Relaxed structures: KIrF6

Films of KIrF6 with (11-20) faces were cut to different thicknesses. Each has the bulk's composition, and bare surfaces. The in-plane lattice was held at the bulk's, and all atoms relaxed.

KIrF6 (R-3m), spin-polarized, relaxed in PBEsol:
{"group": "R-3m", "cell": {"a": 7.598, "c": 7.399}, "sites": [["F", "18h", 0.1017, 0.5509, 0.3178], ["Ir", "3b", 0, 0, 0.5], ["K", "3a", 0, 0, 0]]}

KIrF6 (R-3m), spin-polarized, relaxed in r2SCAN+rVV10:
{"group": "R-3m", "cell": {"a": 7.472, "c": 7.14}, "sites": [["F", "18h", 0.0958, 0.5479, 0.3202], ["Ir", "3b", 0, 0, 0.5], ["K", "3a", 0, 0, 0]]}

The (11-20) surface of KIrF6 (R-3m), 3.8 Å film, spin-polarized, relaxed in HSE06:
8
Lattice="5.1106 0.0091 0 -1.4169 6.5611 0 0 0 15.6398" pbc="T T F"
F 3.584 0.898 6.54
F 0.11 5.672 6.54
Ir 2.555 0.005 7.82
F 1.393 1.511 7.82
K -0.708 3.281 7.82
F 2.301 5.059 7.82
F 3.584 0.898 9.1
F 0.11 5.672 9.1

The (11-20) surface of KIrF6 (R-3m), 3.8 Å film, spin-polarized, relaxed in PBEsol:
8
Lattice="5.0327 0 0 -1.4067 6.4495 0 0 0 15.6398" pbc="T T F"
F 3.546 0.886 6.513
F 0.08 5.564 6.513
Ir 2.516 0 7.82
F 1.354 1.514 7.82
K -0.703 3.225 7.82
F 2.272 4.935 7.82
F 3.546 0.886 9.127
F 0.08 5.564 9.127

The (11-20) surface of KIrF6 (R-3m), 3.8 Å film, spin-polarized, relaxed in r2SCAN:
8
Lattice="4.9955 -0.0294 0 -1.434 6.3643 0 0 0 15.6398" pbc="T T F"
F 3.584 0.754 6.492
F -0.022 5.581 6.492
Ir 2.498 -0.015 7.82
F 1.5 1.618 7.82
K -0.717 3.182 7.82
F 2.062 4.716 7.82
F 3.584 0.754 9.148
F -0.022 5.581 9.148

The (11-20) surface of KIrF6 (R-3m), 3.8 Å film, spin-polarized, relaxed in r2SCAN+rVV10:
8
Lattice="4.9265 -0.0394 0 -1.4276 6.2631 0 0 0 15.6398" pbc="T T F"
F 3.573 0.711 6.492
F -0.074 5.513 6.492
Ir 2.463 -0.02 7.82
F 1.52 1.644 7.82
K -0.714 3.132 7.82
F 1.979 4.58 7.82
F 3.573 0.711 9.148
F -0.074 5.513 9.148

The (11-20) surface of KIrF6 (R-3m), 7.6 Å film, spin-polarized, relaxed in HSE06:
16
Lattice="5.1106 0.0091 0 -1.4169 6.5611 0 0 0 19.4389" pbc="T T F"
F 3.674 0.707 6.36
F 0.02 5.863 6.36
Ir 2.555 0.005 7.661
F 1.624 1.657 7.68
F 2.069 4.913 7.68
K -0.708 3.281 8.064
F 3.68 0.695 9.01
F 0.014 5.875 9.01
F 0.722 2.595 10.429
F 2.971 3.975 10.429
K 0 0 11.375
F 2.778 1.632 11.759
Ir 1.847 3.285 11.778
F 0.916 4.938 11.759
F 0.728 2.583 13.079
F 2.966 3.988 13.079

The (11-20) surface of KIrF6 (R-3m), 7.6 Å film, spin-polarized, relaxed in PBEsol:
16
Lattice="5.0327 0 0 -1.4067 6.4495 0 0 0 19.4389" pbc="T T F"
F 3.661 0.735 6.422
F -0.035 5.715 6.422
Ir 2.516 0 7.711
F 1.566 1.646 7.719
F 2.06 4.803 7.719
K -0.703 3.225 8.059
F 3.663 0.71 9.051
F -0.037 5.74 9.051
F 0.666 2.515 10.387
F 2.96 3.935 10.387
K 0 0 11.38
F 2.763 1.578 11.72
Ir 1.813 3.225 11.728
F 0.863 4.871 11.72
F 0.668 2.49 13.017
F 2.958 3.959 13.017

The (11-20) surface of KIrF6 (R-3m), 7.6 Å film, spin-polarized, relaxed in r2SCAN:
16
Lattice="4.9955 -0.0294 0 -1.434 6.3643 0 0 0 19.4389" pbc="T T F"
F 3.65 0.652 6.421
F -0.088 5.682 6.421
Ir 2.498 -0.015 7.733
F 1.631 1.687 7.74
F 1.931 4.648 7.74
K -0.717 3.182 8.007
F 3.651 0.637 9.087
F -0.09 5.698 9.087
F 0.627 2.516 10.352
F 2.934 3.819 10.352
K 0 0 11.432
F 2.648 1.466 11.699
Ir 1.781 3.167 11.706
F 0.914 4.869 11.699
F 0.629 2.5 13.018
F 2.933 3.835 13.018

The (11-20) surface of KIrF6 (R-3m), 7.6 Å film, spin-polarized, relaxed in r2SCAN+rVV10:
16
Lattice="4.9265 -0.0394 0 -1.4276 6.2631 0 0 0 19.4389" pbc="T T F"
F 3.621 0.64 6.455
F -0.122 5.584 6.455
Ir 2.463 -0.02 7.765
F 1.607 1.685 7.767
F 1.892 4.539 7.767
K -0.714 3.132 7.989
F 3.619 0.622 9.119
F -0.12 5.601 9.119
F 0.594 2.47 10.32
F 2.905 3.754 10.32
K 0 0 11.45
F 2.606 1.408 11.671
Ir 1.749 3.112 11.673
F 0.893 4.816 11.671
F 0.592 2.452 12.984
F 2.907 3.771 12.984

The (11-20) surface of KIrF6 (R-3m), 11.4 Å film, spin-polarized, relaxed in HSE06:
24
Lattice="5.1106 0.0091 0 -1.4169 6.5611 0 0 0 23.2381" pbc="T T F"
F 3.685 0.694 6.362
F 0.009 5.876 6.362
Ir 2.555 0.005 7.664
F 1.653 1.673 7.668
F 2.04 4.897 7.668
K -0.708 3.281 7.946
F 3.684 0.677 9.015
F 0.009 5.894 9.015
F 0.661 2.585 10.32
F 3.032 3.985 10.32
K 0 0 11.619
F 2.757 1.678 11.619
Ir 1.847 3.285 11.619
F 0.937 4.892 11.619
F 0.661 2.585 12.918
F 3.032 3.985 12.918
F 3.684 0.677 14.223
F 0.009 5.894 14.223
K -0.708 3.281 15.292
Ir 2.555 0.005 15.574
F 1.653 1.673 15.57
F 2.04 4.897 15.57
F 3.685 0.694 16.876
F 0.009 5.876 16.876

The (11-20) surface of KIrF6 (R-3m), 11.4 Å film, spin-polarized, relaxed in PBEsol:
24
Lattice="5.0327 0 0 -1.4067 6.4495 0 0 0 23.2381" pbc="T T F"
F 3.664 0.722 6.385
F -0.038 5.728 6.385
Ir 2.516 0 7.678
F 1.581 1.653 7.678
F 2.045 4.797 7.678
K -0.703 3.225 8.012
F 3.666 0.696 9.014
F -0.04 5.753 9.014
F 0.634 2.533 10.299
F 2.992 3.916 10.299
K 0 0 11.619
F 2.714 1.566 11.619
Ir 1.813 3.225 11.619
F 0.912 4.884 11.619
F 0.634 2.533 12.939
F 2.992 3.916 12.939
F 3.666 0.696 14.224
F -0.04 5.753 14.224
K -0.703 3.225 15.226
Ir 2.516 0 15.56
F 1.581 1.653 15.56
F 2.045 4.797 15.56
F 3.664 0.722 16.853
F -0.038 5.728 16.853

The (11-20) surface of KIrF6 (R-3m), 11.4 Å film, spin-polarized, relaxed in r2SCAN:
24
Lattice="4.9955 -0.0294 0 -1.434 6.3643 0 0 0 23.2381" pbc="T T F"
F 3.66 0.636 6.459
F -0.098 5.699 6.459
Ir 2.498 -0.015 7.772
F 1.659 1.7 7.769
F 1.903 4.635 7.769
K -0.717 3.182 7.966
F 3.658 0.616 9.127
F -0.097 5.719 9.127
F 0.571 2.517 10.305
F 2.991 3.818 10.305
K 0 0 11.619
F 2.644 1.512 11.619
Ir 1.781 3.167 11.619
F 0.917 4.823 11.619
F 0.571 2.517 12.933
F 2.991 3.818 12.933
F 3.658 0.616 14.111
F -0.097 5.719 14.111
K -0.717 3.182 15.272
Ir 2.498 -0.015 15.466
F 1.659 1.7 15.469
F 1.903 4.635 15.469
F 3.66 0.636 16.78
F -0.098 5.699 16.78

The (11-20) surface of KIrF6 (R-3m), 11.4 Å film, spin-polarized, relaxed in r2SCAN+rVV10:
24
Lattice="4.9265 -0.0394 0 -1.4276 6.2631 0 0 0 23.2381" pbc="T T F"
F 3.629 0.623 6.511
F -0.13 5.6 6.511
Ir 2.463 -0.02 7.824
F 1.631 1.696 7.817
F 1.868 4.527 7.817
K -0.714 3.132 7.976
F 3.627 0.602 9.178
F -0.128 5.621 9.178
F 0.537 2.481 10.303
F 2.962 3.743 10.303
K 0 0 11.619
F 2.591 1.443 11.619
Ir 1.749 3.112 11.619
F 0.908 4.781 11.619
F 0.537 2.481 12.935
F 2.962 3.743 12.935
F 3.627 0.602 14.061
F -0.128 5.621 14.061
K -0.714 3.132 15.262
Ir 2.463 -0.02 15.414
F 1.631 1.696 15.421
F 1.868 4.527 15.421
F 3.629 0.623 16.727
F -0.13 5.6 16.727

The (11-20) surface of KIrF6 (R-3m), 15.2 Å film, spin-polarized, relaxed in HSE06:
32
Lattice="5.1106 0.0091 0 -1.4169 6.5611 0 0 0 27.0372" pbc="T T F"
F 3.688 0.688 6.358
F 0.006 5.883 6.358
Ir 2.555 0.005 7.661
F 1.661 1.678 7.666
F 2.033 4.892 7.666
K -0.708 3.281 7.954
F 3.688 0.671 9.012
F 0.006 5.899 9.012
F 0.65 2.61 10.321
F 3.044 3.961 10.321
K 0 0 11.546
F 2.72 1.659 11.615
Ir 1.847 3.285 11.625
F 0.974 4.911 11.615
F 0.653 2.62 12.932
F 3.041 3.95 12.932
F 3.749 0.669 14.105
F -0.056 5.901 14.105
Ir 2.555 0.005 15.412
F 1.682 1.631 15.422
F 2.012 4.939 15.422
K -0.708 3.281 15.492
F 3.752 0.68 16.717
F -0.059 5.89 16.717
F 0.714 2.618 18.025
F 2.98 3.952 18.025
K 0 0 19.083
F 2.741 1.612 19.371
Ir 1.847 3.285 19.377
F 0.953 4.958 19.371
F 0.714 2.602 20.679
F 2.98 3.968 20.679

The (11-20) surface of KIrF6 (R-3m), 15.2 Å film, spin-polarized, relaxed in PBEsol:
32
Lattice="5.0327 0 0 -1.4067 6.4495 0 0 0 27.0372" pbc="T T F"
F 3.665 0.722 6.392
F -0.039 5.728 6.392
Ir 2.516 0 7.686
F 1.582 1.655 7.685
F 2.044 4.795 7.685
K -0.703 3.225 7.993
F 3.667 0.696 9.019
F -0.041 5.754 9.019
F 0.615 2.58 10.298
F 3.011 3.87 10.298
K 0 0 11.618
F 2.645 1.529 11.613
Ir 1.813 3.225 11.621
F 0.981 4.921 11.613
F 0.612 2.587 12.938
F 3.014 3.862 12.938
F 3.717 0.637 14.099
F -0.091 5.812 14.099
Ir 2.516 0 15.416
F 1.684 1.696 15.425
K -0.703 3.225 15.419
F 1.942 4.754 15.425
F 3.714 0.645 16.739
F -0.088 5.804 16.739
F 0.662 2.529 18.018
F 2.964 3.92 18.018
K 0 0 19.044
F 2.747 1.57 19.352
Ir 1.813 3.225 19.352
F 0.879 4.88 19.352
F 0.664 2.503 20.645
F 2.962 3.946 20.645

The (11-20) surface of KIrF6 (R-3m), 15.2 Å film, spin-polarized, relaxed in r2SCAN:
32
Lattice="4.9955 -0.0294 0 -1.434 6.3643 0 0 0 27.0372" pbc="T T F"
F 3.657 0.639 6.465
F -0.096 5.695 6.465
Ir 2.498 -0.015 7.778
F 1.652 1.697 7.777
F 1.91 4.637 7.777
K -0.717 3.182 7.975
F 3.657 0.621 9.133
F -0.096 5.714 9.133
F 0.57 2.549 10.325
F 2.992 3.786 10.325
K 0 0 11.589
F 2.615 1.49 11.642
Ir 1.781 3.167 11.65
F 0.946 4.845 11.642
F 0.569 2.558 12.974
F 2.993 3.776 12.974
F 3.71 0.594 14.063
F -0.148 5.741 14.063
Ir 2.498 -0.015 15.387
F 1.663 1.663 15.395
K -0.717 3.182 15.448
F 1.898 4.672 15.395
F 3.709 0.604 16.712
F -0.147 5.731 16.712
F 0.621 2.532 17.904
F 2.94 3.803 17.904
K 0 0 19.062
F 2.627 1.455 19.26
Ir 1.781 3.167 19.259
F 0.935 4.88 19.26
F 0.621 2.513 20.573
F 2.94 3.822 20.573

The (11-20) surface of KIrF6 (R-3m), 15.2 Å film, spin-polarized, relaxed in r2SCAN+rVV10:
32
Lattice="4.9265 -0.0394 0 -1.4276 6.2631 0 0 0 27.0372" pbc="T T F"
F 3.626 0.628 6.545
F -0.128 5.596 6.545
Ir 2.463 -0.02 7.858
F 1.624 1.693 7.854
F 1.875 4.531 7.854
K -0.714 3.132 8.012
F 3.625 0.608 9.211
F -0.126 5.616 9.211
F 0.537 2.501 10.346
F 2.962 3.723 10.346
K 0 0 11.625
F 2.571 1.429 11.664
Ir 1.749 3.112 11.67
F 0.928 4.795 11.664
F 0.535 2.51 12.993
F 2.964 3.714 12.993
F 3.678 0.582 14.044
F -0.179 5.642 14.044
Ir 2.463 -0.02 15.368
F 1.642 1.663 15.373
K -0.714 3.132 15.413
F 1.857 4.56 15.373
F 3.676 0.591 16.691
F -0.177 5.632 16.691
F 0.588 2.484 17.826
F 2.911 3.739 17.826
K 0 0 19.025
F 2.588 1.399 19.184
Ir 1.749 3.112 19.179
F 0.911 4.825 19.184
F 0.586 2.464 20.492
F 2.913 3.76 20.492
